Relaxed crystal structures

Ga27As26N (P1), relaxed in HSE06:
{"group": "P1", "cell": {"a": 6.901, "b": 13.217, "c": 14.374, "alpha": 67.89, "beta": 85.41, "gamma": 85.01}, "sites": [["Ga", "1a", 0, 0, 0], ["Ga", "1a", 0.0167, 0.161, 0.4058], ["Ga", "1a", 0.0406, 0.0775, 0.6988], ["Ga", "1a", 0.1149, 0.2237, 0.1157], ["Ga", "1a", 0.1474, 0.2975, 0.8169], ["Ga", "1a", 0.1811, 0.3713, 0.5194], ["Ga", "1a", 0.2197, 0.4448, 0.2231], ["Ga", "1a", 0.2599, 0.5225, 0.9256], ["Ga", "1a", 0.2937, 0.5942, 0.6295], ["Ga", "1a", 0.3387, 0.6636, 0.334], ["Ga", "1a", 0.3704, 0.7435, 0.0373], ["Ga", "1a", 0.4067, 0.8225, 0.7365], ["Ga", "1a", 0.437, 0.8954, 0.4421], ["Ga", "1a", 0.4821, 0.9687, 0.1477], ["Ga", "1a", 0.5194, 0.0411, 0.8448], ["Ga", "1a", 0.5731, 0.1294, 0.5286], ["Ga", "1a", 0.6052, 0.1902, 0.2835], ["Ga", "1a", 0.6293, 0.2587, 0.9707], ["Ga", "1a", 0.6667, 0.3339, 0.6692], ["Ga", "1a", 0.7043, 0.3781, 0.376], ["Ga", "1a", 0.7416, 0.4822, 0.0754], ["Ga", "1a", 0.7755, 0.5571, 0.7779], ["Ga", "1a", 0.8086, 0.628, 0.4793], ["Ga", "1a", 0.8484, 0.6996, 0.1887], ["Ga", "1a", 0.8888, 0.7797, 0.8882], ["Ga", "1a", 0.9212, 0.8525, 0.5897], ["Ga", "1a", 0.961, 0.9253, 0.2972], ["As", "1a", 0.0251, 0.8039, 0.0299], ["As", "1a", 0.0614, 0.8817, 0.729], ["As", "1a", 0.0895, 0.9628, 0.4332], ["As", "1a", 0.1371, 0.0295, 0.1392], ["As", "1a", 0.1744, 0.1032, 0.8408], ["As", "1a", 0.2102, 0.1798, 0.5375], ["As", "1a", 0.2465, 0.2487, 0.2593], ["As", "1a", 0.2868, 0.3262, 0.9563], ["As", "1a", 0.3226, 0.3991, 0.6585], ["As", "1a", 0.3681, 0.4663, 0.363], ["As", "1a", 0.3983, 0.5482, 0.066], ["As", "1a", 0.4341, 0.6257, 0.7665], ["As", "1a", 0.4671, 0.6984, 0.4716], ["As", "1a", 0.5096, 0.7719, 0.1768], ["As", "1a", 0.5456, 0.8453, 0.8782], ["As", "1a", 0.5832, 0.9272, 0.5769], ["As", "1a", 0.6215, 0.9985, 0.2884], ["As", "1a", 0.6572, 0.0671, 0.9874], ["As", "1a", 0.6947, 0.1436, 0.683], ["As", "1a", 0.7669, 0.2854, 0.1138], ["As", "1a", 0.8031, 0.3611, 0.8104], ["As", "1a", 0.8359, 0.4306, 0.5078], ["As", "1a", 0.874, 0.5019, 0.2195], ["As", "1a", 0.9155, 0.5848, 0.9169], ["As", "1a", 0.9492, 0.6567, 0.6188], ["As", "1a", 0.9932, 0.7294, 0.3247], ["N", "1a", 0.7263, 0.2146, 0.3984]]}

Al27Sb26N (P1), relaxed in HSE06:
{"group": "P1", "cell": {"a": 7.455, "b": 14.284, "c": 15.543, "alpha": 67.91, "beta": 85.42, "gamma": 84.99}, "sites": [["Al", "1a", 0, 0, 0], ["Al", "1a", -0.0096, 0.1672, 0.4056], ["Al", "1a", 0.0418, 0.0791, 0.696], ["Al", "1a", 0.1165, 0.224, 0.1191], ["Al", "1a", 0.1477, 0.2978, 0.8186], ["Al", "1a", 0.1802, 0.3715, 0.5201], ["Al", "1a", 0.2199, 0.4445, 0.2244], ["Al", "1a", 0.2611, 0.5245, 0.9257], ["Al", "1a", 0.293, 0.5955, 0.6294], ["Al", "1a", 0.3416, 0.662, 0.3348], ["Al", "1a", 0.3712, 0.7452, 0.0379], ["Al", "1a", 0.4072, 0.8266, 0.7343], ["Al", "1a", 0.4324, 0.8996, 0.441], ["Al", "1a", 0.4833, 0.9717, 0.148], ["Al", "1a", 0.5204, 0.0436, 0.8413], ["Al", "1a", 0.5825, 0.1387, 0.5162], ["Al", "1a", 0.6123, 0.193, 0.2952], ["Al", "1a", 0.6299, 0.2585, 0.9752], ["Al", "1a", 0.6671, 0.3344, 0.6705], ["Al", "1a", 0.7054, 0.3637, 0.3792], ["Al", "1a", 0.7423, 0.4825, 0.0771], ["Al", "1a", 0.7748, 0.5578, 0.7784], ["Al", "1a", 0.8057, 0.6269, 0.4787], ["Al", "1a", 0.8475, 0.6972, 0.1909], ["Al", "1a", 0.8888, 0.7806, 0.8884], ["Al", "1a", 0.9187, 0.8533, 0.5887], ["Al", "1a", 0.9601, 0.9255, 0.2977], ["Sb", "1a", 0.0239, 0.8029, 0.0316], ["Sb", "1a", 0.0596, 0.8826, 0.7282], ["Sb", "1a", 0.083, 0.9686, 0.4324], ["Sb", "1a", 0.1363, 0.0303, 0.1394], ["Sb", "1a", 0.1735, 0.1038, 0.8398], ["Sb", "1a", 0.2101, 0.1809, 0.5332], ["Sb", "1a", 0.246, 0.2469, 0.265], ["Sb", "1a", 0.2868, 0.3271, 0.9585], ["Sb", "1a", 0.3219, 0.3996, 0.6595], ["Sb", "1a", 0.3741, 0.4632, 0.3645], ["Sb", "1a", 0.3985, 0.5493, 0.0672], ["Sb", "1a", 0.4338, 0.6288, 0.7658], ["Sb", "1a", 0.4651, 0.7014, 0.4713], ["Sb", "1a", 0.5104, 0.7739, 0.1779], ["Sb", "1a", 0.5451, 0.8469, 0.8779], ["Sb", "1a", 0.583, 0.9337, 0.5738], ["Sb", "1a", 0.622, 1.0037, 0.289], ["Sb", "1a", 0.6568, 0.0684, 0.9859], ["Sb", "1a", 0.6943, 0.1461, 0.6771], ["Sb", "1a", 0.7658, 0.2844, 0.1208], ["Sb", "1a", 0.802, 0.3609, 0.8133], ["Sb", "1a", 0.8326, 0.4284, 0.5066], ["Sb", "1a", 0.8714, 0.4977, 0.2244], ["Sb", "1a", 0.9152, 0.5852, 0.9179], ["Sb", "1a", 0.9469, 0.6565, 0.6181], ["Sb", "1a", 0.9951, 0.7286, 0.3257], ["N", "1a", 0.7243, 0.2154, 0.3989]]}

Ga27Sb26N (P1), relaxed in HSE06:
{"group": "P1", "cell": {"a": 7.428, "b": 14.256, "c": 15.463, "alpha": 67.93, "beta": 85.4, "gamma": 85.13}, "sites": [["Ga", "1a", 0, 0, 0], ["Ga", "1a", -0.0028, 0.1661, 0.4054], ["Ga", "1a", 0.0419, 0.0785, 0.6969], ["Ga", "1a", 0.1168, 0.2246, 0.1173], ["Ga", "1a", 0.1478, 0.2978, 0.8177], ["Ga", "1a", 0.1801, 0.372, 0.5197], ["Ga", "1a", 0.2191, 0.4455, 0.2232], ["Ga", "1a", 0.2611, 0.5245, 0.9251], ["Ga", "1a", 0.294, 0.5948, 0.6293], ["Ga", "1a", 0.3413, 0.6626, 0.3341], ["Ga", "1a", 0.3709, 0.7449, 0.0375], ["Ga", "1a", 0.4075, 0.8256, 0.7347], ["Ga", "1a", 0.4348, 0.8983, 0.4409], ["Ga", "1a", 0.4828, 0.9715, 0.1471], ["Ga", "1a", 0.5199, 0.0429, 0.8419], ["Ga", "1a", 0.5807, 0.136, 0.5193], ["Ga", "1a", 0.6108, 0.1925, 0.2915], ["Ga", "1a", 0.6298, 0.2588, 0.9738], ["Ga", "1a", 0.6675, 0.3344, 0.6705], ["Ga", "1a", 0.7041, 0.3682, 0.3779], ["Ga", "1a", 0.7421, 0.4833, 0.0757], ["Ga", "1a", 0.7753, 0.5579, 0.7778], ["Ga", "1a", 0.8066, 0.6278, 0.4783], ["Ga", "1a", 0.8474, 0.6986, 0.1901], ["Ga", "1a", 0.8892, 0.7807, 0.888], ["Ga", "1a", 0.9212, 0.8525, 0.5886], ["Ga", "1a", 0.9618, 0.9254, 0.2973], ["Sb", "1a", 0.0249, 0.8036, 0.0306], ["Sb", "1a", 0.0611, 0.8826, 0.7279], ["Sb", "1a", 0.0862, 0.967, 0.4323], ["Sb", "1a", 0.137, 0.0309, 0.1389], ["Sb", "1a", 0.174, 0.1038, 0.84], ["Sb", "1a", 0.2097, 0.1815, 0.5342], ["Sb", "1a", 0.2455, 0.2487, 0.2625], ["Sb", "1a", 0.2877, 0.3277, 0.9569], ["Sb", "1a", 0.3232, 0.3994, 0.6588], ["Sb", "1a", 0.3709, 0.4645, 0.3635], ["Sb", "1a", 0.3991, 0.5495, 0.0662], ["Sb", "1a", 0.4349, 0.6282, 0.7653], ["Sb", "1a", 0.4661, 0.7005, 0.471], ["Sb", "1a", 0.5105, 0.7738, 0.1772], ["Sb", "1a", 0.546, 0.8466, 0.8776], ["Sb", "1a", 0.5851, 0.9311, 0.5742], ["Sb", "1a", 0.6236, 1.0018, 0.2883], ["Sb", "1a", 0.6578, 0.0686, 0.9857], ["Sb", "1a", 0.6956, 0.1459, 0.6788], ["Sb", "1a", 0.7677, 0.286, 0.1177], ["Sb", "1a", 0.8033, 0.3615, 0.8124], ["Sb", "1a", 0.834, 0.4295, 0.5072], ["Sb", "1a", 0.8722, 0.4998, 0.222], ["Sb", "1a", 0.9161, 0.5859, 0.9167], ["Sb", "1a", 0.9491, 0.6564, 0.6179], ["Sb", "1a", 0.9954, 0.7292, 0.3249], ["N", "1a", 0.7247, 0.2155, 0.3983]]}

In27As26N (P1), relaxed in HSE06:
{"group": "P1", "cell": {"a": 7.417, "b": 14.223, "c": 15.442, "alpha": 67.95, "beta": 85.38, "gamma": 85.09}, "sites": [["In", "1a", 0, 0, 0], ["In", "1a", 0.0199, 0.1602, 0.4061], ["In", "1a", 0.0402, 0.0776, 0.6987], ["In", "1a", 0.1148, 0.2237, 0.1159], ["In", "1a", 0.1472, 0.2975, 0.817], ["In", "1a", 0.1809, 0.3712, 0.5195], ["In", "1a", 0.2197, 0.4446, 0.2232], ["In", "1a", 0.2599, 0.5224, 0.9257], ["In", "1a", 0.2935, 0.5942, 0.6296], ["In", "1a", 0.3388, 0.6633, 0.3339], ["In", "1a", 0.3703, 0.7434, 0.0372], ["In", "1a", 0.4064, 0.8224, 0.7365], ["In", "1a", 0.4365, 0.8953, 0.442], ["In", "1a", 0.482, 0.9685, 0.1477], ["In", "1a", 0.5195, 0.0413, 0.8447], ["In", "1a", 0.57, 0.1282, 0.5308], ["In", "1a", 0.6027, 0.1899, 0.2816], ["In", "1a", 0.6294, 0.2586, 0.971], ["In", "1a", 0.6669, 0.3337, 0.6693], ["In", "1a", 0.7039, 0.3804, 0.3757], ["In", "1a", 0.7417, 0.482, 0.0755], ["In", "1a", 0.7749, 0.557, 0.7779], ["In", "1a", 0.8085, 0.628, 0.4794], ["In", "1a", 0.8486, 0.6996, 0.1886], ["In", "1a", 0.8889, 0.7798, 0.8881], ["In", "1a", 0.9209, 0.8525, 0.5896], ["In", "1a", 0.9606, 0.9252, 0.2973], ["As", "1a", 0.0251, 0.8041, 0.0299], ["As", "1a", 0.0611, 0.882, 0.7287], ["As", "1a", 0.0902, 0.9631, 0.4331], ["As", "1a", 0.137, 0.0295, 0.1391], ["As", "1a", 0.1743, 0.1033, 0.8407], ["As", "1a", 0.2109, 0.1794, 0.5375], ["As", "1a", 0.2472, 0.2482, 0.2594], ["As", "1a", 0.2869, 0.3263, 0.9563], ["As", "1a", 0.3227, 0.3991, 0.6585], ["As", "1a", 0.3684, 0.4667, 0.363], ["As", "1a", 0.3984, 0.5482, 0.066], ["As", "1a", 0.4337, 0.6259, 0.7666], ["As", "1a", 0.4674, 0.6987, 0.4715], ["As", "1a", 0.5097, 0.772, 0.1766], ["As", "1a", 0.5456, 0.8454, 0.8781], ["As", "1a", 0.5826, 0.9271, 0.5771], ["As", "1a", 0.6211, 0.9986, 0.2878], ["As", "1a", 0.6571, 0.067, 0.9873], ["As", "1a", 0.6945, 0.1431, 0.6832], ["As", "1a", 0.767, 0.285, 0.1137], ["As", "1a", 0.8027, 0.361, 0.8105], ["As", "1a", 0.8358, 0.4312, 0.5075], ["As", "1a", 0.8739, 0.5023, 0.2197], ["As", "1a", 0.9154, 0.5848, 0.9169], ["As", "1a", 0.949, 0.657, 0.6186], ["As", "1a", 0.9938, 0.7297, 0.3247], ["N", "1a", 0.7261, 0.2146, 0.3984]]}

Al27As26N (P1), relaxed in HSE06:
{"group": "P1", "cell": {"a": 6.888, "b": 13.197, "c": 14.354, "alpha": 67.91, "beta": 85.43, "gamma": 85.01}, "sites": [["Al", "1a", 0, 0, 0], ["Al", "1a", 0.0104, 0.1623, 0.4059], ["Al", "1a", 0.0405, 0.078, 0.6979], ["Al", "1a", 0.115, 0.2234, 0.1171], ["Al", "1a", 0.1474, 0.2975, 0.8175], ["Al", "1a", 0.1813, 0.3709, 0.5194], ["Al", "1a", 0.2202, 0.444, 0.2241], ["Al", "1a", 0.26, 0.5226, 0.926], ["Al", "1a", 0.2931, 0.5946, 0.6296], ["Al", "1a", 0.3391, 0.6631, 0.3344], ["Al", "1a", 0.3707, 0.7437, 0.0375], ["Al", "1a", 0.4067, 0.8233, 0.736], ["Al", "1a", 0.4354, 0.8964, 0.442], ["Al", "1a", 0.4825, 0.969, 0.1482], ["Al", "1a", 0.5197, 0.0417, 0.8441], ["Al", "1a", 0.5751, 0.1318, 0.5256], ["Al", "1a", 0.6067, 0.1907, 0.2867], ["Al", "1a", 0.6295, 0.2586, 0.9719], ["Al", "1a", 0.6667, 0.3339, 0.6691], ["Al", "1a", 0.7052, 0.3742, 0.3769], ["Al", "1a", 0.7417, 0.4816, 0.0766], ["Al", "1a", 0.775, 0.5571, 0.7783], ["Al", "1a", 0.808, 0.6275, 0.4794], ["Al", "1a", 0.8486, 0.6988, 0.1894], ["Al", "1a", 0.8887, 0.7797, 0.8884], ["Al", "1a", 0.9198, 0.8532, 0.5896], ["Al", "1a", 0.9601, 0.9256, 0.2975], ["As", "1a", 0.0248, 0.8036, 0.0305], ["As", "1a", 0.0608, 0.8819, 0.729], ["As", "1a", 0.0876, 0.9646, 0.4331], ["As", "1a", 0.1369, 0.0294, 0.1394], ["As", "1a", 0.174, 0.1033, 0.8405], ["As", "1a", 0.2109, 0.1794, 0.5363], ["As", "1a", 0.2472, 0.2474, 0.2613], ["As", "1a", 0.2865, 0.326, 0.9573], ["As", "1a", 0.3221, 0.3992, 0.6588], ["As", "1a", 0.3714, 0.4654, 0.3636], ["As", "1a", 0.3982, 0.5481, 0.0667], ["As", "1a", 0.4336, 0.6264, 0.7666], ["As", "1a", 0.4667, 0.6993, 0.4716], ["As", "1a", 0.51, 0.7721, 0.1772], ["As", "1a", 0.5453, 0.8456, 0.8782], ["As", "1a", 0.5822, 0.9294, 0.5763], ["As", "1a", 0.6208, 1.0002, 0.2885], ["As", "1a", 0.6568, 0.0672, 0.9873], ["As", "1a", 0.6938, 0.1438, 0.6813], ["As", "1a", 0.766, 0.2843, 0.1163], ["As", "1a", 0.8025, 0.3608, 0.8111], ["As", "1a", 0.8352, 0.4301, 0.5071], ["As", "1a", 0.8735, 0.5005, 0.2214], ["As", "1a", 0.915, 0.5844, 0.9177], ["As", "1a", 0.9481, 0.6569, 0.6187], ["As", "1a", 0.9937, 0.7293, 0.3252], ["N", "1a", 0.726, 0.2147, 0.3987]]}

GaAlAs2 (P-4m2), relaxed in HSE06:
{"group": "P-4m2", "cell": {"a": 4.019, "c": 5.678}, "sites": [["Al", "1a", 0, 0, 0], ["Ga", "1c", 0.5, 0.5, 0.5], ["As", "2g", 0, 0.5, 0.2491]]}
